Relaxed surfaces of CaMgAl4O8 (P21/m)

Miller indices refer to the conventional cell with roughly a = 8.8 Å, b = 2.8 Å, c = 10.1 Å, beta = 90.3°. A slab's termination, or an adsorbate's site, needn't be the most stable one. Unless it was free, the lattice is the bulk crystal's, which may come from another functional.

A (001) slab (32 Al, 8 Ca, 8 Mg and 64 O atoms), relaxed in r2SCAN:
112
Lattice="5.6474 0 0 0 8.7578 0 0 0 34.9407" pbc="T T F"
Ca 0.71 6.728 6.871
O 2.13 8.229 7.485
O 4.937 8.229 7.484
O 2.118 4.962 7.716
O 4.949 4.962 7.716
Al 3.533 3.894 8.33
O 2.13 2.583 8.447
O 4.937 2.583 8.447
Al 0.71 3.964 8.388
Ca 3.533 6.775 8.522
Al 2.111 0.786 8.563
Al 4.956 0.785 8.562
O 3.533 0.504 9.625
O 0.71 0.588 9.651
O 0.71 4.465 10.135
O 3.533 4.572 10.067
O 2.144 6.973 10.764
O 4.923 6.973 10.764
Mg 0.71 2.117 11.105
Mg 3.533 2.074 11.139
Al 2.119 5.083 11.178
Al 4.947 5.083 11.178
Al 0.71 8.092 11.177
Al 3.533 8.11 11.273
O 2.129 0.659 11.711
O 4.938 0.659 11.711
O 2.132 3.284 12.045
O 4.935 3.284 12.045
O 0.71 5.359 12.547
O 3.533 5.359 12.547
O 0.71 7.899 13.12
O 3.533 7.897 13.151
Al 0.71 3.65 13.367
Al 3.533 3.65 13.367
Al 2.115 0.433 13.536
Al 4.952 0.433 13.536
Mg 2.119 6.403 13.797
Mg 4.947 6.403 13.797
O 0.71 1.74 13.892
O 3.533 1.737 13.895
O 2.121 4.146 14.488
O 4.946 4.147 14.488
O 2.119 8.531 15.257
O 4.948 8.531 15.257
O 0.71 6.16 15.739
O 3.533 6.16 15.741
Ca 2.122 2.114 15.835
Ca 4.945 2.114 15.835
Al 2.122 4.938 16.266
Al 4.945 4.938 16.266
Al 0.71 8.015 16.373
Al 3.533 8.015 16.37
O 0.71 3.702 16.703
O 3.534 3.702 16.703
O 0.71 1.031 17.261
O 3.533 1.03 17.259
O 2.122 7.73 17.627
O 4.945 7.729 17.625
O 2.122 5.058 18.183
O 4.945 5.058 18.183
Al 2.122 0.745 18.516
Al 4.945 0.745 18.513
Al 0.71 3.822 18.62
Al 3.533 3.822 18.62
O 2.122 2.6 19.145
O 4.945 2.6 19.147
Ca 0.71 6.646 19.051
Ca 3.533 6.646 19.051
O 0.707 0.229 19.629
O 3.537 0.229 19.629
O 0.709 4.613 20.398
O 3.534 4.613 20.398
O 2.122 7.023 20.991
O 4.945 7.019 20.994
Mg 0.708 2.357 21.089
Mg 3.536 2.357 21.089
Al 0.703 8.327 21.35
Al 3.54 8.327 21.35
Al 2.122 5.109 21.519
Al 4.945 5.11 21.519
O 2.122 0.863 21.735
O 4.945 0.86 21.766
O 2.122 3.401 22.339
O 4.945 3.4 22.339
O 0.72 5.475 22.841
O 3.523 5.475 22.841
O 0.717 8.101 23.175
O 3.526 8.101 23.175
Al 2.122 0.649 23.614
Al 4.945 0.668 23.709
Al 0.708 3.676 23.708
Al 3.536 3.676 23.708
Mg 2.122 6.686 23.748
Mg 4.945 6.642 23.781
O 0.732 1.787 24.122
O 3.511 1.787 24.122
O 2.122 4.187 24.819
O 4.945 4.295 24.751
O 4.945 8.171 25.235
O 2.122 8.256 25.261
Al 0.699 7.974 26.324
Al 3.544 7.974 26.324
Ca 2.122 1.985 26.364
O 0.718 6.177 26.439
O 3.525 6.177 26.439
Al 4.945 4.795 26.498
Al 2.122 4.865 26.557
O 0.706 3.797 27.17
O 3.537 3.797 27.17
O 0.718 0.531 27.402
O 3.525 0.531 27.402
Ca 4.945 2.032 28.015

A (101) slab (16 Al, 4 Ca, 4 Mg and 32 O atoms), relaxed in r2SCAN:
56
Lattice="2.8237 0 0 0 13.3839 0 0 0 28.762" pbc="T T F"
O 2.118 11.32 7.619
O 2.118 8.419 7.789
Mg 0.706 9.795 7.875
Al 0.706 12.519 8.104
O 2.118 0.372 8.245
Al 2.118 7.35 9.08
O 2.118 5.531 9.225
Al 0.706 4.343 9.691
O 2.118 3.128 9.769
Ca 0.706 1.243 9.868
O 0.706 12.303 9.931
O 0.706 7.592 10.206
O 2.118 9.961 10.234
Al 2.118 11.737 10.924
Al 0.706 9.327 11.252
O 0.706 4.581 11.53
Ca 2.118 6.407 11.719
O 2.118 13.344 12.016
O 0.706 10.985 12.128
Al 2.118 3.452 12.298
O 0.706 2.296 12.437
O 2.118 8.709 12.389
Al 0.706 0.484 13.119
O 0.706 6.771 13.399
Mg 2.118 10.94 13.603
O 2.118 4.283 13.983
Al 2.118 7.967 14.069
O 2.118 1.07 14.388
O 0.706 12.314 14.374
Al 0.706 5.417 14.694
O 0.706 9.101 14.779
Mg 0.706 2.444 15.159
O 2.118 6.613 15.363
Al 2.118 12.9 15.643
O 2.118 11.088 16.325
O 0.706 4.675 16.373
Al 0.706 9.932 16.464
O 2.118 2.399 16.634
O 0.706 0.04 16.746
Ca 0.706 6.977 17.043
O 2.118 8.803 17.232
Al 2.118 4.057 17.51
Al 0.706 1.646 17.838
O 0.706 3.422 18.528
O 2.118 5.792 18.556
O 2.118 1.081 18.831
Ca 2.118 12.141 18.894
O 0.706 10.256 18.993
Al 2.118 9.041 19.071
O 0.706 7.853 19.537
Al 0.706 6.034 19.682
O 0.706 13.012 20.517
Al 2.118 0.865 20.658
Mg 2.118 3.589 20.887
O 0.706 4.965 20.973
O 0.706 2.064 21.143

A (001) slab (48 Al, 12 Ca, 12 Mg and 96 O atoms), relaxed in r2SCAN with the first 64 atoms held:
168
Lattice="5.6474 0 0 0 8.7578 0 0 0 45.0792" pbc="T T F"
O 0.706 3.703 16.749
O 3.53 3.703 16.749
O 0.706 1.031 17.292
O 3.53 1.031 17.292
O 2.118 7.747 17.648
O 4.941 7.747 17.648
O 2.118 5.075 18.192
O 4.941 5.075 18.192
Al 2.118 0.745 18.547
Al 4.941 0.745 18.547
Al 0.706 3.847 18.649
Al 3.53 3.847 18.649
Ca 0.706 6.657 19.061
Ca 3.53 6.657 19.061
O 2.118 2.603 19.181
O 4.941 2.603 19.181
O 0.706 0.253 19.681
O 3.53 0.253 19.681
O 0.706 4.657 20.38
O 3.53 4.657 20.38
Mg 0.706 2.274 21.031
Mg 3.53 2.274 21.031
O 2.118 7.012 20.994
O 4.941 7.012 20.994
Al 0.706 8.26 21.411
Al 3.53 8.26 21.411
Al 2.118 5.129 21.513
Al 4.941 5.129 21.513
O 2.118 0.778 21.807
O 4.941 0.778 21.807
O 2.118 3.362 22.249
O 4.941 3.362 22.249
O 0.706 5.437 22.83
O 3.53 5.437 22.83
O 0.706 8.021 23.272
O 3.53 8.021 23.272
Al 0.706 3.669 23.567
Al 3.53 3.669 23.567
Al 2.118 0.539 23.668
Al 4.941 0.539 23.668
Mg 2.118 6.525 24.048
Mg 4.941 6.525 24.048
O 0.706 1.787 24.085
O 3.53 1.787 24.085
O 2.118 4.142 24.699
O 4.941 4.142 24.699
O 2.118 8.546 25.399
O 4.941 8.546 25.399
O 0.706 6.196 25.899
O 3.53 6.196 25.899
Ca 2.118 2.142 26.018
Ca 4.941 2.142 26.018
Al 2.118 4.952 26.431
Al 4.941 4.952 26.431
Al 0.706 8.054 26.532
Al 3.53 8.054 26.532
O 0.706 3.724 26.888
O 3.53 3.724 26.888
O 0.706 1.052 27.431
O 3.53 1.052 27.431
O 2.118 7.768 27.787
O 4.941 7.768 27.787
O 2.118 5.095 28.33
O 4.941 5.095 28.33
Ca 0.706 6.738 6.904
O 2.127 8.239 7.515
O 4.933 8.239 7.515
O 2.115 4.972 7.753
O 4.945 4.972 7.753
Al 3.53 3.905 8.367
Al 0.706 3.975 8.425
O 2.127 2.592 8.485
O 4.933 2.592 8.485
Al 2.107 0.794 8.595
Al 4.953 0.794 8.595
Ca 3.53 6.785 8.556
O 3.53 0.51 9.655
O 0.706 0.596 9.682
O 3.53 4.581 10.105
O 0.706 4.474 10.172
O 2.141 6.983 10.798
O 4.92 6.983 10.798
Mg 0.706 2.132 11.134
Mg 3.53 2.088 11.168
Al 2.116 5.094 11.216
Al 4.944 5.094 11.216
Al 0.706 8.104 11.209
Al 3.53 8.122 11.304
O 2.126 0.673 11.741
O 4.934 0.673 11.741
O 2.129 3.296 12.081
O 4.931 3.296 12.081
O 0.706 5.37 12.585
O 3.53 5.37 12.585
O 0.706 7.913 13.149
O 3.53 7.91 13.18
Al 0.706 3.658 13.403
Al 3.53 3.659 13.403
Al 2.111 0.447 13.564
Al 4.948 0.447 13.564
Mg 2.117 6.418 13.833
Mg 4.945 6.419 13.834
O 3.53 1.747 13.929
O 0.706 1.751 13.926
O 2.117 4.15 14.527
O 4.942 4.15 14.527
O 2.115 8.539 15.282
O 4.945 8.539 15.282
O 0.706 6.168 15.764
O 3.529 6.168 15.766
Ca 2.118 2.121 15.872
Ca 4.941 2.121 15.872
Al 2.118 4.943 16.295
Al 4.941 4.943 16.295
Al 0.706 8.026 16.396
Al 3.53 8.026 16.394
Al 2.118 0.773 28.685
Al 4.941 0.772 28.683
Al 0.706 3.856 28.785
Al 3.53 3.856 28.785
Ca 0.706 6.678 29.207
Ca 3.529 6.678 29.207
O 2.118 2.631 29.314
O 4.942 2.63 29.315
O 0.703 0.26 29.797
O 3.532 0.259 29.797
O 0.705 4.649 30.552
O 3.53 4.649 30.553
Mg 0.703 2.38 31.245
Mg 3.53 2.38 31.246
O 4.941 7.048 31.153
O 2.117 7.052 31.151
Al 0.699 8.352 31.515
Al 3.536 8.352 31.515
Al 2.117 5.14 31.677
Al 4.941 5.14 31.676
O 2.117 0.888 31.899
O 4.941 0.886 31.93
O 2.117 3.429 32.494
O 4.941 3.429 32.494
O 0.716 5.503 32.998
O 3.519 5.503 32.998
O 0.713 8.126 33.339
O 3.521 8.126 33.339
Al 2.117 0.677 33.775
Al 4.941 0.695 33.871
Al 0.703 3.705 33.863
Al 3.531 3.705 33.863
Mg 2.117 6.71 33.911
Mg 4.941 6.667 33.945
O 0.728 1.816 34.281
O 3.507 1.816 34.281
O 4.941 4.325 34.907
O 2.117 4.218 34.975
O 4.941 8.203 35.397
O 2.117 8.289 35.424
Ca 2.117 2.013 36.523
Al 0.695 8.005 36.484
Al 3.54 8.005 36.484
O 0.714 6.207 36.594
O 3.521 6.207 36.594
Al 4.941 4.824 36.654
Al 2.117 4.894 36.712
O 0.702 3.827 37.326
O 3.532 3.827 37.327
O 0.714 0.56 37.564
O 3.521 0.56 37.564
Ca 4.941 2.061 38.175
